Relaxed structures from a DFT study of Se on Sb's site at the antiphase boundary on (110) in GaSb (F-43m)

They can include metastable forms, forms that only their symmetry keeps from distorting, and reference structures, such as a clean host or a free molecule. Many lattices were held, and may come from another functional. Learned potentials proposed many of the starting structures, and made any amorphous part.

A periodic cell with the fault and a point defect at one site (64 Ga, 63 Sb and 1 Se atoms, charge +1), relaxed in r2SCAN:
128
Lattice="8.673 -6.1327 0 8.673 6.1327 0 0 0 34.7238" pbc="T T T"
Ga 6.5 -3.026 1.064
Ga 10.842 -3.013 1.083
Sb 4.34 -1.484 1.06
Sb 8.67 -1.492 1.066
Sb 13.015 -1.493 1.066
Ga 6.512 3.106 1.063
Ga 10.843 3.118 1.061
Sb 8.672 4.648 1.061
Ga 8.655 -6.083 3.221
Sb 6.483 -4.553 3.246
Ga 4.356 0.049 3.22
Ga 8.691 0.027 3.233
Ga 12.994 0.026 3.233
Sb 6.528 1.579 3.246
Sb 10.843 1.578 3.232
Sb 10.842 -4.58 3.254
Ga 6.487 -2.982 5.389
Ga 10.843 -3.02 5.395
Sb 8.673 -1.486 5.434
Sb 13.01 -1.486 5.434
Sb 4.312 -1.442 5.41
Ga 6.523 3.149 5.389
Ga 10.842 3.132 5.379
Sb 8.698 4.689 5.41
Sb 6.525 -4.613 7.492
Se 10.84 -4.59 7.524
Sb 6.483 1.52 7.493
Sb 10.841 1.506 7.491
Ga 4.302 -0.037 7.681
Ga 8.663 -0.047 7.673
Ga 13.018 -0.047 7.674
Ga 8.701 6.09 7.682
Ga 8.655 -1.48 9.628
Ga 13.027 -1.48 9.628
Ga 4.284 -1.446 9.679
Ga 8.726 4.683 9.681
Sb 10.841 -3.053 9.798
Sb 6.472 -3.003 9.815
Sb 6.537 3.13 9.816
Sb 10.843 3.083 9.843
Sb 4.354 -0.052 11.931
Sb 8.688 -0.085 11.91
Sb 12.995 -0.084 11.911
Ga 2.169 1.439 11.934
Ga 6.531 1.476 11.928
Ga 15.152 1.476 11.927
Sb 8.657 6.082 11.931
Ga 10.841 1.456 11.959
Sb 6.498 -3.122 14.092
Sb 10.841 -3.103 14.069
Ga 4.34 -1.579 14.11
Ga 8.664 -1.584 14.101
Ga 13.018 -1.584 14.102
Sb 6.512 3.012 14.092
Sb 10.841 3.026 14.095
Ga 8.669 4.554 14.11
Ga 2.169 1.481 16.249
Sb 8.673 -0.052 16.264
Sb 13.009 -0.052 16.266
Sb 4.337 -0.049 16.27
Ga 6.507 1.48 16.269
Ga 10.841 1.483 16.266
Ga 15.176 1.479 16.269
Sb 8.673 6.084 16.27
Sb 6.505 -3.117 18.43
Sb 10.841 -3.118 18.419
Ga 4.336 -1.587 18.441
Ga 8.674 -1.587 18.436
Ga 13.009 -1.587 18.438
Sb 6.506 3.016 18.43
Sb 10.842 3.013 18.432
Ga 8.675 4.546 18.44
Sb 8.673 -0.051 20.601
Sb 4.337 -0.049 20.603
Sb 13.01 -0.05 20.602
Ga 2.168 1.482 20.596
Ga 6.506 1.483 20.602
Ga 10.841 1.481 20.604
Ga 15.178 1.482 20.602
Sb 8.674 6.083 20.603
Sb 6.505 -3.135 22.778
Sb 10.842 -3.135 22.775
Ga 4.337 -1.609 22.756
Ga 8.673 -1.609 22.755
Ga 13.01 -1.61 22.755
Sb 6.506 2.998 22.778
Sb 10.842 2.998 22.779
Ga 8.674 4.524 22.756
Sb 8.674 -6.1 24.86
Sb 4.337 0.033 24.859
Sb 8.674 0.032 24.859
Sb 13.01 0.032 24.859
Ga 6.505 -4.549 25.043
Ga 10.842 -4.549 25.043
Ga 6.506 1.584 25.043
Ga 10.842 1.583 25.043
Ga 6.504 -3.12 27.011
Ga 10.843 -3.119 27.014
Ga 6.506 3.013 27.011
Ga 10.843 3.014 27.011
Sb 4.337 -1.568 27.196
Sb 8.673 -1.569 27.196
Sb 13.011 -1.569 27.197
Sb 8.674 4.564 27.196
Ga 8.675 -6.059 29.298
Sb 6.506 -4.534 29.277
Sb 10.842 -4.533 29.282
Ga 4.338 0.075 29.299
Ga 8.674 0.073 29.299
Ga 13.011 0.074 29.3
Sb 6.507 1.599 29.277
Sb 10.842 1.598 29.276
Ga 6.504 -3.018 31.452
Ga 10.842 -3.019 31.462
Sb 4.336 -1.487 31.452
Sb 8.674 -1.488 31.454
Sb 13.01 -1.488 31.454
Ga 6.507 3.115 31.451
Ga 10.843 3.112 31.451
Sb 8.675 4.646 31.452
Ga 8.674 -6.083 33.614
Sb 6.504 -4.554 33.623
Sb 10.842 -4.552 33.64
Ga 8.674 0.047 33.617
Ga 13.01 0.047 33.617
Ga 4.338 0.051 33.613
Sb 6.507 1.579 33.622
Sb 10.842 1.58 33.625

A periodic cell with the fault and a point defect at one site (64 Ga, 63 Sb and 1 Se atoms, charge +1), relaxed in r2SCAN:
128
Lattice="8.673 -6.1327 0 8.673 6.1327 0 0 0 34.7238" pbc="T T T"
Ga 6.49 -3.009 1.056
Ga 10.858 -3.01 1.056
Sb 4.316 -1.482 1.079
Sb 8.675 -1.501 1.089
Sb 13.033 -1.482 1.078
Ga 6.523 3.099 1.068
Ga 10.825 3.099 1.068
Sb 8.674 4.649 1.061
Ga 8.674 -6.098 3.229
Sb 6.535 -4.528 3.233
Sb 10.813 -4.527 3.234
Ga 4.321 0.063 3.238
Ga 13.026 0.063 3.238
Ga 8.675 0.028 3.255
Sb 6.505 1.567 3.265
Sb 10.843 1.568 3.264
Ga 6.523 -2.978 5.388
Ga 10.822 -2.974 5.388
Se 8.673 -1.476 5.397
Sb 4.358 -1.435 5.419
Sb 12.99 -1.435 5.418
Ga 6.492 3.146 5.393
Ga 10.855 3.146 5.392
Sb 8.673 4.675 5.416
Sb 6.538 -4.603 7.5
Sb 10.81 -4.601 7.5
Sb 6.501 1.493 7.473
Sb 10.848 1.493 7.472
Ga 8.675 -0.087 7.658
Ga 4.32 -0.028 7.68
Ga 13.029 -0.029 7.68
Ga 8.675 6.07 7.69
Ga 4.31 -1.465 9.65
Ga 8.675 -1.525 9.638
Ga 13.038 -1.465 9.65
Ga 8.674 4.654 9.664
Sb 6.484 -3.022 9.842
Sb 10.864 -3.022 9.842
Sb 6.519 3.086 9.825
Sb 10.829 3.086 9.825
Sb 4.332 -0.071 11.919
Sb 8.674 -0.064 11.88
Sb 13.015 -0.071 11.92
Ga 6.502 1.456 11.942
Ga 10.845 1.456 11.942
Sb 8.674 6.073 11.917
Ga 2.172 1.462 11.954
Ga 15.176 1.463 11.954
Sb 6.506 -3.112 14.097
Sb 10.841 -3.112 14.096
Ga 4.334 -1.586 14.102
Ga 8.673 -1.58 14.076
Ga 13.012 -1.585 14.102
Sb 6.507 3.015 14.09
Sb 10.839 3.015 14.09
Ga 8.673 4.551 14.098
Sb 4.335 -0.052 16.265
Sb 8.673 -0.054 16.251
Sb 13.01 -0.052 16.265
Ga 2.166 1.479 16.267
Ga 6.506 1.478 16.263
Ga 10.84 1.478 16.263
Ga 15.179 1.479 16.267
Sb 8.673 6.079 16.266
Sb 6.504 -3.12 18.43
Sb 10.841 -3.12 18.43
Ga 4.335 -1.588 18.436
Ga 8.673 -1.589 18.427
Ga 13.01 -1.588 18.436
Sb 6.504 3.012 18.428
Sb 10.841 3.012 18.429
Ga 8.673 4.543 18.435
Sb 4.336 -0.051 20.601
Sb 8.673 -0.052 20.596
Sb 13.01 -0.052 20.601
Ga 2.167 1.481 20.601
Ga 6.505 1.48 20.6
Ga 10.841 1.48 20.6
Ga 15.178 1.481 20.601
Sb 8.673 6.081 20.6
Sb 6.505 -3.135 22.777
Sb 10.841 -3.135 22.777
Ga 4.336 -1.61 22.754
Ga 8.673 -1.609 22.752
Ga 13.01 -1.61 22.754
Sb 6.505 2.996 22.777
Sb 10.841 2.996 22.777
Ga 8.673 4.523 22.753
Sb 8.674 -6.099 24.858
Sb 4.337 0.033 24.859
Sb 8.674 0.033 24.861
Sb 13.011 0.033 24.859
Ga 6.505 -4.548 25.041
Ga 10.842 -4.548 25.041
Ga 6.505 1.584 25.042
Ga 10.842 1.584 25.042
Ga 6.506 -3.116 27.008
Ga 10.842 -3.117 27.008
Ga 6.505 3.015 27.009
Ga 10.843 3.015 27.009
Sb 4.337 -1.565 27.198
Sb 8.674 -1.566 27.201
Sb 13.011 -1.565 27.198
Sb 8.674 4.565 27.195
Ga 8.674 -6.059 29.296
Sb 6.508 -4.53 29.276
Sb 10.841 -4.53 29.276
Ga 4.336 0.078 29.298
Ga 8.674 0.074 29.308
Ga 13.012 0.078 29.298
Sb 6.507 1.601 29.278
Sb 10.842 1.601 29.279
Ga 6.506 -3.014 31.448
Ga 10.843 -3.014 31.448
Sb 4.336 -1.485 31.453
Sb 8.675 -1.482 31.472
Sb 13.012 -1.484 31.453
Ga 6.506 3.115 31.452
Ga 10.842 3.115 31.452
Sb 8.674 4.649 31.455
Ga 8.674 -6.077 33.614
Sb 6.504 -4.546 33.622
Sb 10.845 -4.546 33.622
Ga 4.33 0.043 33.619
Ga 13.018 0.043 33.619
Ga 8.674 0.06 33.639
Sb 6.5 1.578 33.627
Sb 10.849 1.578 33.627

A periodic cell with the fault and a point defect at one site (64 Ga, 63 Sb and 1 Se atoms, charge +1), relaxed in r2SCAN:
128
Lattice="8.673 -6.1327 0 8.673 6.1327 0 0 0 34.7238" pbc="T T T"
Ga 6.486 -3.003 1.073
Ga 10.843 -3.039 1.089
Sb 4.308 -1.458 1.061
Sb 8.672 -1.502 1.09
Sb 13.013 -1.5 1.091
Ga 6.525 3.13 1.072
Ga 10.843 3.102 1.063
Sb 8.704 4.674 1.06
Ga 8.69 -6.073 3.235
Se 10.841 -4.55 3.239
Sb 6.52 -4.527 3.24
Ga 8.662 0.046 3.236
Ga 13.019 0.047 3.237
Ga 4.317 0.065 3.235
Sb 6.489 1.606 3.239
Sb 10.841 1.583 3.237
Ga 6.486 -2.972 5.385
Ga 10.842 -3.022 5.372
Sb 8.675 -1.482 5.392
Sb 13.007 -1.482 5.393
Sb 4.305 -1.437 5.42
Ga 10.841 3.127 5.394
Ga 6.523 3.16 5.385
Sb 8.704 4.695 5.421
Sb 2.168 1.47 7.481
Sb 6.526 1.511 7.482
Sb 10.84 1.503 7.5
Sb 15.154 1.511 7.481
Ga 8.687 -0.067 7.681
Ga 12.994 -0.066 7.682
Ga 4.358 -0.043 7.695
Ga 8.649 6.09 7.696
Ga 4.341 -1.475 9.664
Ga 8.665 -1.485 9.655
Ga 13.015 -1.484 9.655
Ga 8.666 4.659 9.664
Sb 6.498 -3.038 9.833
Sb 10.84 -3.028 9.808
Sb 6.509 3.095 9.833
Sb 10.84 3.111 9.832
Sb 4.337 -0.064 11.921
Sb 8.674 -0.068 11.913
Sb 13.006 -0.068 11.914
Ga 2.168 1.461 11.93
Ga 6.507 1.458 11.947
Ga 10.84 1.464 11.942
Ga 15.174 1.457 11.947
Sb 8.672 6.069 11.921
Sb 6.504 -3.114 14.093
Sb 10.842 -3.115 14.084
Ga 4.335 -1.583 14.101
Ga 8.674 -1.583 14.096
Ga 13.009 -1.583 14.098
Sb 6.506 3.019 14.093
Sb 10.841 3.016 14.095
Ga 8.675 4.55 14.101
Sb 4.337 -0.052 16.266
Sb 8.674 -0.053 16.263
Sb 13.011 -0.053 16.265
Ga 2.169 1.48 16.259
Ga 6.506 1.48 16.263
Ga 10.842 1.478 16.265
Ga 15.178 1.48 16.263
Sb 8.674 6.081 16.266
Sb 6.506 -3.119 18.43
Sb 10.843 -3.119 18.427
Ga 4.338 -1.588 18.435
Ga 8.674 -1.588 18.433
Ga 13.011 -1.588 18.435
Sb 6.506 3.013 18.429
Sb 10.843 3.013 18.43
Ga 8.675 4.545 18.434
Sb 8.675 -0.051 20.6
Sb 13.011 -0.05 20.601
Sb 4.338 -0.05 20.601
Ga 2.17 1.482 20.6
Ga 6.507 1.482 20.599
Ga 10.843 1.482 20.599
Ga 15.18 1.482 20.599
Sb 8.675 6.083 20.6
Sb 6.507 -3.134 22.777
Sb 10.843 -3.134 22.781
Ga 4.338 -1.609 22.753
Ga 8.675 -1.609 22.752
Ga 13.012 -1.609 22.753
Sb 6.507 2.998 22.777
Sb 10.843 2.999 22.776
Ga 8.675 4.525 22.752
Sb 8.675 -6.097 24.858
Sb 4.339 0.035 24.858
Sb 8.675 0.035 24.858
Sb 13.012 0.035 24.859
Ga 6.506 -4.546 25.041
Ga 10.844 -4.548 25.046
Ga 6.507 1.586 25.041
Ga 10.843 1.585 25.039
Ga 6.505 -3.115 27.008
Ga 10.843 -3.118 27.019
Ga 6.507 3.018 27.008
Ga 10.843 3.015 27.006
Sb 4.337 -1.564 27.196
Sb 8.675 -1.566 27.197
Sb 13.011 -1.565 27.198
Sb 8.676 4.568 27.195
Ga 8.674 -6.055 29.294
Sb 6.505 -4.531 29.276
Sb 10.843 -4.529 29.295
Ga 4.339 0.079 29.294
Ga 8.675 0.074 29.297
Ga 13.01 0.076 29.298
Sb 6.508 1.602 29.276
Sb 10.842 1.603 29.278
Ga 10.843 3.121 31.449
Ga 6.499 -3.025 31.453
Ga 10.843 -3.009 31.472
Sb 4.34 -1.48 31.45
Sb 8.669 -1.49 31.455
Sb 13.016 -1.49 31.455
Ga 6.513 3.107 31.453
Sb 8.672 4.652 31.451
Ga 8.658 -6.074 33.608
Sb 10.843 -4.568 33.648
Sb 6.482 -4.548 33.637
Ga 8.692 0.031 33.621
Ga 12.993 0.031 33.621
Ga 4.354 0.058 33.608
Sb 6.53 1.585 33.637
Sb 10.842 1.582 33.62

A periodic cell with the fault and a point defect at one site (64 Ga, 63 Sb and 1 Se atoms, charge +1), relaxed in r2SCAN:
128
Lattice="8.673 -6.1327 0 8.673 6.1327 0 0 0 34.7238" pbc="T T T"
Ga 6.522 -3.005 1.07
Ga 10.821 -3 1.07
Sb 4.355 -1.458 1.066
Se 8.674 -1.486 1.065
Sb 12.992 -1.457 1.067
Ga 6.492 3.116 1.07
Ga 10.854 3.117 1.07
Sb 8.672 4.651 1.066
Ga 8.674 -6.1 3.241
Sb 6.536 -4.527 3.244
Sb 10.811 -4.526 3.243
Ga 8.675 0.024 3.216
Ga 4.318 0.064 3.233
Ga 13.029 0.064 3.233
Sb 6.504 1.564 3.214
Sb 10.844 1.566 3.215
Ga 6.487 -2.982 5.403
Ga 10.861 -2.984 5.403
Sb 4.312 -1.46 5.404
Sb 8.675 -1.485 5.393
Sb 13.035 -1.46 5.404
Ga 6.523 3.123 5.391
Ga 10.824 3.123 5.391
Sb 8.674 4.668 5.421
Sb 2.172 1.507 7.5
Sb 6.501 1.497 7.496
Sb 10.848 1.497 7.495
Sb 15.176 1.508 7.499
Ga 4.33 -0.057 7.685
Ga 13.018 -0.057 7.685
Ga 8.674 -0.045 7.664
Ga 8.674 6.089 7.689
Ga 8.674 -1.482 9.638
Ga 4.335 -1.48 9.657
Ga 13.012 -1.479 9.657
Ga 8.674 4.656 9.656
Sb 6.505 -3.028 9.837
Sb 10.843 -3.028 9.837
Sb 6.506 3.101 9.833
Sb 10.841 3.102 9.832
Sb 4.337 -0.066 11.917
Sb 8.674 -0.068 11.904
Sb 13.011 -0.066 11.917
Ga 2.168 1.459 11.945
Ga 6.507 1.459 11.942
Ga 10.841 1.459 11.942
Ga 15.179 1.459 11.945
Sb 8.674 6.066 11.919
Sb 6.506 -3.116 14.094
Sb 10.842 -3.116 14.094
Ga 4.337 -1.584 14.097
Ga 8.674 -1.584 14.089
Ga 13.011 -1.584 14.097
Sb 6.505 3.016 14.093
Sb 10.842 3.016 14.093
Ga 8.674 4.547 14.097
Sb 4.337 -0.053 16.265
Sb 8.674 -0.054 16.26
Sb 13.011 -0.053 16.265
Ga 2.168 1.479 16.263
Ga 6.506 1.478 16.262
Ga 10.842 1.478 16.262
Ga 15.179 1.479 16.263
Sb 8.674 6.079 16.264
Sb 6.505 -3.119 18.428
Sb 10.842 -3.119 18.429
Ga 4.337 -1.588 18.433
Ga 8.674 -1.588 18.431
Ga 13.01 -1.588 18.433
Sb 6.505 3.013 18.429
Sb 10.842 3.013 18.429
Ga 8.674 4.544 18.432
Sb 4.337 -0.049 20.6
Sb 8.674 -0.049 20.601
Sb 13.011 -0.049 20.6
Ga 2.168 1.483 20.597
Ga 6.505 1.483 20.598
Ga 10.842 1.483 20.598
Ga 15.179 1.483 20.597
Sb 8.674 6.084 20.599
Ga 8.673 4.526 22.749
Sb 6.505 -3.131 22.775
Sb 10.842 -3.131 22.775
Ga 4.336 -1.606 22.752
Ga 8.674 -1.606 22.755
Ga 13.011 -1.606 22.752
Sb 6.505 3 22.776
Sb 10.841 3 22.776
Sb 8.673 -6.096 24.856
Sb 4.336 0.039 24.858
Sb 8.673 0.036 24.868
Sb 13.011 0.04 24.858
Ga 6.507 -4.543 25.037
Ga 10.84 -4.543 25.037
Ga 6.506 1.588 25.039
Ga 10.841 1.588 25.039
Ga 6.505 -3.112 27.004
Ga 10.842 -3.112 27.004
Ga 6.505 3.018 27.007
Ga 10.841 3.018 27.007
Sb 4.335 -1.563 27.195
Sb 8.674 -1.563 27.211
Sb 13.011 -1.563 27.195
Sb 8.673 4.572 27.197
Ga 8.673 -6.05 29.295
Sb 6.502 -4.524 29.273
Sb 10.844 -4.525 29.273
Ga 4.33 0.07 29.298
Ga 8.673 0.083 29.318
Ga 13.017 0.07 29.299
Sb 6.5 1.598 29.277
Sb 10.846 1.597 29.277
Ga 6.488 -3.008 31.443
Ga 10.858 -3.009 31.443
Sb 8.673 4.648 31.448
Sb 4.313 -1.481 31.465
Sb 8.674 -1.502 31.477
Sb 13.033 -1.481 31.465
Ga 6.522 3.096 31.454
Ga 10.824 3.097 31.454
Ga 8.674 -6.097 33.616
Sb 6.536 -4.526 33.619
Sb 10.811 -4.524 33.62
Ga 8.674 0.029 33.642
Ga 4.318 0.066 33.625
Ga 13.029 0.065 33.625
Sb 6.504 1.567 33.649
Sb 10.844 1.567 33.649
